Relaxed structures: Fm-3m ScN(100) on P21 HfZrO4(001) [ferroelectric hafnia (100)]

5 cells of ScN(100) on 2 of HfZrO4(001), with [031] along [110]; the film is strained by +0.5% and +0.1% in the plane and +0.1% along its normal. The learned potential PET-MAD placed the film on the substrate, for up to three pairs of terminations. DFT then relaxed up to 6 Å on each side of the interface, with the rest of the substrate held and the rest of the film rigid, and the same atoms of each slab alone.

The interface (16 Hf, 50 N, 64 O, 50 Sc and 16 Zr atoms), relaxed in r2SCAN+rVV10:
196
Lattice="5.0394 5.0603 0 -5.0394 5.0603 0 0 0 56" pbc="T T F"
O 0.007 1.216 6.833
O 0.007 6.276 6.833
O -2.554 3.902 7.023
O 2.485 3.902 7.023
Hf 1.207 2.496 7.762
Hf 1.207 7.556 7.762
Hf -1.23 5.092 7.945
Hf 3.81 5.092 7.945
O -2.33 6.633 8.629
O 2.71 6.633 8.629
O 0.101 3.769 8.87
O 0.101 8.83 8.87
O 0.096 1.246 9.416
O 0.096 6.306 9.416
O -2.263 4.206 9.758
O 2.776 4.206 9.758
Zr -1.208 2.51 10.373
Zr -1.208 7.57 10.373
Zr -3.85 5.065 10.664
Zr 1.189 5.065 10.664
O -2.867 6.83 11.254
O 2.172 6.829 11.254
O -0.178 3.786 11.688
O -0.178 8.846 11.688
O -0.197 1.26 11.992
O -0.196 6.321 11.992
O -2.868 4.335 12.47
O 2.172 4.335 12.47
Hf 1.163 2.516 12.992
Hf 1.163 7.576 12.992
Hf -1.169 5.046 13.328
Hf 3.87 5.046 13.328
O -2.179 6.865 13.85
O 2.861 6.865 13.85
O 0.201 3.782 14.375
O 0.201 8.843 14.375
O 0.192 1.254 14.545
O 0.192 6.314 14.545
O -2.145 4.362 15.088
O 2.894 4.362 15.088
Zr -1.181 2.51 15.618
Zr -1.181 7.57 15.618
Zr -3.864 5.04 15.949
Zr 1.175 5.04 15.949
O -2.9 6.892 16.479
O 2.14 6.892 16.479
O -0.198 3.784 17.022
O -0.198 8.844 17.022
O -0.207 1.252 17.192
O -0.206 6.313 17.192
O -2.866 4.335 17.717
O 2.173 4.335 17.717
Hf 1.164 2.516 18.239
Hf 1.164 7.576 18.239
Hf -1.168 5.046 18.575
Hf 3.871 5.046 18.575
O -2.177 6.865 19.097
O 2.862 6.865 19.097
O 0.202 3.782 19.622
O 0.202 8.843 19.622
O 0.193 1.254 19.792
O 0.193 6.314 19.792
O -2.144 4.362 20.335
O 2.895 4.362 20.335
Zr -1.18 2.51 20.865
Zr -1.18 7.57 20.865
Zr -3.863 5.04 21.195
Zr 1.176 5.04 21.195
O -2.899 6.892 21.726
O 2.141 6.892 21.726
O -0.175 3.797 22.229
O -0.196 8.856 22.248
O -0.231 1.262 22.443
O -0.239 6.338 22.377
O -2.83 4.31 22.96
O 2.166 4.323 23.009
Hf 1.075 2.539 23.483
Hf 1.18 7.576 23.474
Hf -1.204 5.213 23.734
Hf 3.905 5.045 23.9
O 2.852 6.953 24.477
O -2.434 6.603 24.559
O 0.249 8.87 24.776
O -0.262 3.814 24.874
O 0.295 6.27 24.895
O 0.197 1.378 25.015
O 2.784 4.451 25.549
Zr 1.083 4.891 26.208
Zr -1.264 2.313 26.3
Zr -3.219 6.221 26.575
O -2.456 4.199 26.722
Zr 0.319 8.237 26.745
O 0.689 2.964 27.018
O 1.805 6.676 27.008
O -1.346 7.169 27.036
O -0.037 0.187 27.081
N -1.304 2.24 29.027
Sc -2.26 4.225 29.011
N -3.265 6.229 29
N 0.632 8.29 28.991
Sc 0.726 3.253 29.109
N -0.244 5.207 29.094
Sc 4.688 5.264 29.081
Sc 1.727 6.249 29.116
Sc -1.354 7.249 29.113
N 2.682 4.277 29.161
Sc -1.305 2.225 31.298
N 0.71 3.202 31.323
N -2.32 4.232 31.263
Sc 2.723 4.236 31.317
Sc -0.297 5.248 31.302
N 4.753 5.255 31.311
Sc -3.328 6.242 31.296
N 1.714 6.289 31.315
N -1.304 7.265 31.315
Sc 0.707 8.291 31.294
N -1.309 2.216 33.537
Sc 0.709 3.222 33.539
Sc -2.314 4.236 33.539
N 2.724 4.24 33.548
N -0.299 5.243 33.538
Sc 4.742 5.248 33.54
N -3.316 6.253 33.535
Sc 1.719 6.265 33.539
Sc -1.307 7.269 33.54
N 0.709 8.289 33.533
Sc -1.306 2.211 35.772
N 0.71 3.223 35.772
N -2.314 4.236 35.772
Sc 2.726 4.235 35.772
Sc -0.298 5.247 35.772
N 4.741 5.247 35.772
Sc -3.322 6.26 35.772
N 1.718 6.26 35.772
N -1.306 7.272 35.772
Sc 0.71 8.284 35.772
N -1.306 2.211 38.026
Sc 0.71 3.223 38.026
Sc -2.314 4.236 38.026
N 2.726 4.235 38.026
N -0.298 5.247 38.026
Sc 4.741 5.247 38.026
N -3.322 6.26 38.026
Sc 1.718 6.26 38.026
Sc -1.306 7.272 38.026
N 0.71 8.284 38.026
Sc -1.306 2.211 40.281
N 0.71 3.223 40.281
N -2.314 4.236 40.281
Sc 2.726 4.235 40.281
Sc -0.298 5.247 40.281
N 4.741 5.247 40.281
Sc -3.322 6.26 40.281
N 1.718 6.26 40.281
N -1.306 7.272 40.281
Sc 0.71 8.284 40.281
N -1.306 2.211 42.536
Sc 0.71 3.223 42.536
Sc -2.314 4.236 42.536
N 2.726 4.235 42.536
N -0.298 5.247 42.536
Sc 4.741 5.247 42.536
N -3.322 6.26 42.536
Sc 1.718 6.26 42.536
Sc -1.306 7.272 42.536
N 0.71 8.284 42.536
Sc -1.306 2.211 44.79
N 0.71 3.223 44.79
N -2.314 4.236 44.79
Sc 2.726 4.235 44.79
Sc -0.298 5.247 44.79
N 4.741 5.247 44.79
Sc -3.322 6.26 44.79
N 1.718 6.26 44.79
N -1.306 7.272 44.79
Sc 0.71 8.284 44.79
N -1.308 2.211 47.023
Sc 0.713 3.225 47.007
Sc -2.311 4.237 47.007
N 2.723 4.235 47.023
N -0.3 5.247 47.023
Sc 4.744 5.249 47.007
N -3.324 6.259 47.023
Sc 1.721 6.261 47.007
Sc -1.303 7.273 47.007
N 0.708 8.283 47.023
Sc -1.306 2.212 49.177
N 0.71 3.223 49.205
N -2.314 4.235 49.205
Sc 2.726 4.236 49.177
Sc -0.298 5.248 49.177
N 4.741 5.247 49.205
Sc -3.322 6.26 49.177
N 1.718 6.259 49.205
N -1.306 7.271 49.205
Sc 0.71 8.284 49.177

The strained slab of Fm-3m ScN(100) alone (50 N and 50 Sc atoms), relaxed in r2SCAN+rVV10:
100
Lattice="5.0394 5.0603 0 -5.0394 5.0603 0 0 0 33.6" pbc="T T F"
N -1.306 2.203 6.74
Sc 0.71 3.214 6.748
Sc -2.314 4.226 6.748
N 2.725 4.227 6.74
N -0.299 5.239 6.74
Sc 4.741 5.238 6.748
N -3.322 6.251 6.74
Sc 1.718 6.25 6.748
Sc -1.306 7.262 6.748
N 0.709 8.275 6.74
Sc -1.306 2.202 8.924
N 0.71 3.214 8.917
N -2.314 4.226 8.917
Sc 2.726 4.226 8.924
Sc -0.298 5.238 8.924
N 4.741 5.239 8.917
Sc -3.322 6.25 8.924
N 1.718 6.25 8.917
N -1.306 7.263 8.917
Sc 0.71 8.274 8.924
N -1.306 2.202 11.165
Sc 0.71 3.214 11.166
Sc -2.314 4.226 11.166
N 2.725 4.226 11.165
N -0.298 5.238 11.165
Sc 4.742 5.238 11.166
N -3.322 6.25 11.165
Sc 1.718 6.25 11.166
Sc -1.306 7.262 11.166
N 0.71 8.275 11.165
Sc -1.306 2.202 13.398
N 0.71 3.214 13.398
N -2.314 4.226 13.398
Sc 2.725 4.226 13.398
Sc -0.298 5.238 13.398
N 4.741 5.238 13.398
Sc -3.322 6.25 13.398
N 1.718 6.25 13.398
N -1.306 7.262 13.398
Sc 0.71 8.274 13.398
N -1.306 2.202 15.653
Sc 0.71 3.214 15.653
Sc -2.314 4.226 15.653
N 2.725 4.226 15.653
N -0.298 5.238 15.653
Sc 4.741 5.238 15.653
N -3.322 6.25 15.653
Sc 1.718 6.25 15.653
Sc -1.306 7.262 15.653
N 0.71 8.274 15.653
Sc -1.306 2.202 17.908
N 0.71 3.214 17.908
N -2.314 4.226 17.908
Sc 2.725 4.226 17.908
Sc -0.298 5.238 17.908
N 4.741 5.238 17.908
Sc -3.322 6.25 17.908
N 1.718 6.25 17.908
N -1.306 7.262 17.908
Sc 0.71 8.274 17.908
N -1.306 2.202 20.163
Sc 0.71 3.214 20.163
Sc -2.314 4.226 20.163
N 2.725 4.226 20.163
N -0.298 5.238 20.163
Sc 4.741 5.238 20.163
N -3.322 6.25 20.163
Sc 1.718 6.25 20.163
Sc -1.306 7.262 20.163
N 0.71 8.274 20.163
Sc -1.306 2.202 22.417
N 0.71 3.214 22.417
N -2.314 4.226 22.417
Sc 2.725 4.226 22.417
Sc -0.298 5.238 22.417
N 4.741 5.238 22.417
Sc -3.322 6.25 22.417
N 1.718 6.25 22.417
N -1.306 7.262 22.417
Sc 0.71 8.274 22.417
N -1.308 2.202 24.65
Sc 0.713 3.216 24.634
Sc -2.311 4.228 24.634
N 2.723 4.226 24.65
N -0.3 5.238 24.65
Sc 4.744 5.24 24.634
N -3.324 6.25 24.65
Sc 1.721 6.252 24.634
Sc -1.303 7.264 24.634
N 0.708 8.274 24.65
Sc -1.306 2.202 26.804
N 0.71 3.214 26.832
N -2.314 4.226 26.832
Sc 2.725 4.226 26.804
Sc -0.298 5.239 26.804
N 4.741 5.238 26.832
Sc -3.322 6.25 26.804
N 1.718 6.25 26.832
N -1.306 7.262 26.832
Sc 0.71 8.275 26.804

The interface (16 Hf, 50 N, 64 O, 50 Sc and 16 Zr atoms), relaxed in r2SCAN+rVV10:
196
Lattice="5.0394 5.0603 0 -5.0394 5.0603 0 0 0 56" pbc="T T F"
O -0.033 1.251 6.822
O -0.033 6.311 6.822
O -2.488 3.938 6.996
O 2.551 3.938 6.996
Zr -1.22 2.526 7.779
Zr -1.22 7.587 7.779
Zr -3.819 5.111 7.93
Zr 1.22 5.111 7.93
O -2.753 6.674 8.632
O 2.286 6.674 8.632
O -0.081 3.786 8.903
O -0.081 8.847 8.903
O -0.124 1.265 9.426
O -0.124 6.325 9.426
O -2.727 4.186 9.75
O 2.312 4.186 9.75
Hf 1.201 2.529 10.357
Hf 1.201 7.589 10.357
Hf -1.18 5.081 10.675
Hf 3.86 5.081 10.675
O -2.212 6.807 11.251
O 2.828 6.807 11.251
O 0.189 3.791 11.66
O 0.189 8.852 11.66
O 0.182 1.266 11.977
O 0.182 6.327 11.977
O -2.145 4.362 12.463
O 2.894 4.362 12.463
Zr -1.181 2.51 12.994
Zr -1.181 7.57 12.994
Zr -3.864 5.04 13.324
Zr 1.175 5.04 13.324
O -2.9 6.892 13.854
O 2.14 6.892 13.854
O -0.198 3.784 14.397
O -0.198 8.844 14.397
O -0.207 1.252 14.567
O -0.206 6.313 14.567
O -2.866 4.335 15.092
O 2.173 4.335 15.092
Hf 1.164 2.516 15.614
Hf 1.164 7.576 15.614
Hf -1.168 5.046 15.95
Hf 3.871 5.046 15.95
O -2.177 6.865 16.472
O 2.862 6.865 16.472
O 0.202 3.782 16.997
O 0.202 8.843 16.997
O 0.193 1.254 17.167
O 0.193 6.314 17.167
O -2.144 4.362 17.71
O 2.895 4.362 17.71
Zr -1.18 2.51 18.24
Zr -1.18 7.57 18.24
Zr -3.863 5.04 18.571
Zr 1.176 5.04 18.571
O -2.899 6.892 19.101
O 2.141 6.892 19.101
O -0.196 3.784 19.644
O -0.196 8.844 19.644
O -0.205 1.252 19.814
O -0.205 6.313 19.814
O -2.865 4.335 20.339
O 2.174 4.335 20.339
Hf 1.165 2.516 20.861
Hf 1.165 7.576 20.861
Hf -1.167 5.046 21.197
Hf 3.872 5.046 21.197
O -2.176 6.865 21.719
O 2.863 6.865 21.719
O 0.19 3.792 22.241
O 0.189 8.858 22.179
O 0.194 1.262 22.371
O 0.242 6.338 22.432
O 2.905 4.37 22.971
O -2.167 4.312 23.061
Zr -1.129 2.513 23.497
Zr -1.112 7.579 23.496
Zr -3.938 5.072 23.706
Zr 1.211 5.128 23.923
O -2.847 6.768 24.308
O 2.386 6.761 24.635
O 0.175 8.709 24.742
O -0.096 3.8 24.886
O -0.149 1.232 25.021
O -0.351 6.301 25.044
O 2.324 4.233 25.554
Hf 1.455 2.515 25.983
Hf 3.252 6.108 26.5
Hf 0.21 7.821 26.594
Hf -1.034 4.733 26.684
O -2.828 3.694 26.787
O 1.125 5.978 27.031
O -1.896 6.715 26.952
O -0.271 2.679 27.077
O 4.332 4.571 27.099
N -0.934 4.714 28.843
Sc -2.946 3.706 29.04
N 3.133 6.598 29.009
N 0.142 7.745 28.986
Sc 0.112 2.593 29.111
Sc 4.161 4.649 29.131
Sc 1.149 5.662 29.058
Sc -1.996 6.746 29.076
N 2.065 3.626 29.158
N -3.906 5.706 29.215
N 0.061 2.661 31.327
N -2.901 3.649 31.271
Sc 2.109 3.661 31.317
Sc -0.909 4.677 31.328
N 4.131 4.657 31.345
Sc -3.926 5.671 31.327
N 1.088 5.687 31.303
N -1.886 6.691 31.317
Sc 3.123 6.695 31.295
Sc 0.101 7.691 31.299
Sc 0.097 2.643 33.548
Sc -2.926 3.651 33.55
N -0.913 4.67 33.532
Sc 4.13 4.666 33.546
Sc 1.111 5.685 33.549
Sc -1.918 6.696 33.549
N 3.114 6.69 33.543
N 0.11 7.707 33.542
N 2.108 3.653 33.558
N -3.927 5.682 33.562
N 0.098 2.644 35.781
N -2.925 3.656 35.781
Sc 2.114 3.656 35.781
Sc -0.91 4.668 35.781
N 4.13 4.668 35.781
Sc -3.933 5.681 35.781
N 1.106 5.681 35.781
N -1.918 6.693 35.781
Sc 3.122 6.693 35.781
Sc 0.098 7.705 35.781
Sc 0.098 2.644 38.035
Sc -2.925 3.656 38.035
N 2.114 3.656 38.035
N -0.91 4.668 38.035
Sc 4.13 4.668 38.035
N -3.933 5.681 38.035
Sc 1.106 5.681 38.035
Sc -1.918 6.693 38.035
N 3.122 6.693 38.035
N 0.098 7.705 38.035
N 0.098 2.644 40.29
N -2.925 3.656 40.29
Sc 2.114 3.656 40.29
Sc -0.91 4.668 40.29
N 4.13 4.668 40.29
Sc -3.933 5.681 40.29
N 1.106 5.681 40.29
N -1.918 6.693 40.29
Sc 3.122 6.693 40.29
Sc 0.098 7.705 40.29
Sc 0.098 2.644 42.545
Sc -2.925 3.656 42.545
N 2.114 3.656 42.545
N -0.91 4.668 42.545
Sc 4.13 4.668 42.545
N -3.933 5.681 42.545
Sc 1.106 5.681 42.545
Sc -1.918 6.693 42.545
N 3.122 6.693 42.545
N 0.098 7.705 42.545
N 0.098 2.644 44.8
N -2.925 3.656 44.8
Sc 2.114 3.656 44.8
Sc -0.91 4.668 44.8
N 4.13 4.668 44.8
Sc -3.933 5.681 44.8
N 1.106 5.681 44.8
N -1.918 6.693 44.8
Sc 3.122 6.693 44.8
Sc 0.098 7.705 44.8
Sc 0.101 2.646 47.016
Sc -2.923 3.658 47.016
N 2.112 3.656 47.032
N -0.912 4.668 47.032
Sc 4.133 4.67 47.016
N -3.936 5.68 47.032
Sc 1.109 5.682 47.016
Sc -1.915 6.694 47.016
N 3.12 6.692 47.032
N 0.096 7.704 47.032
N 0.098 2.644 49.214
N -2.926 3.656 49.214
Sc 2.114 3.657 49.186
Sc -0.91 4.669 49.186
N 4.13 4.668 49.214
Sc -3.933 5.681 49.186
N 1.106 5.68 49.214
N -1.918 6.692 49.214
Sc 3.122 6.693 49.186
Sc 0.098 7.705 49.186
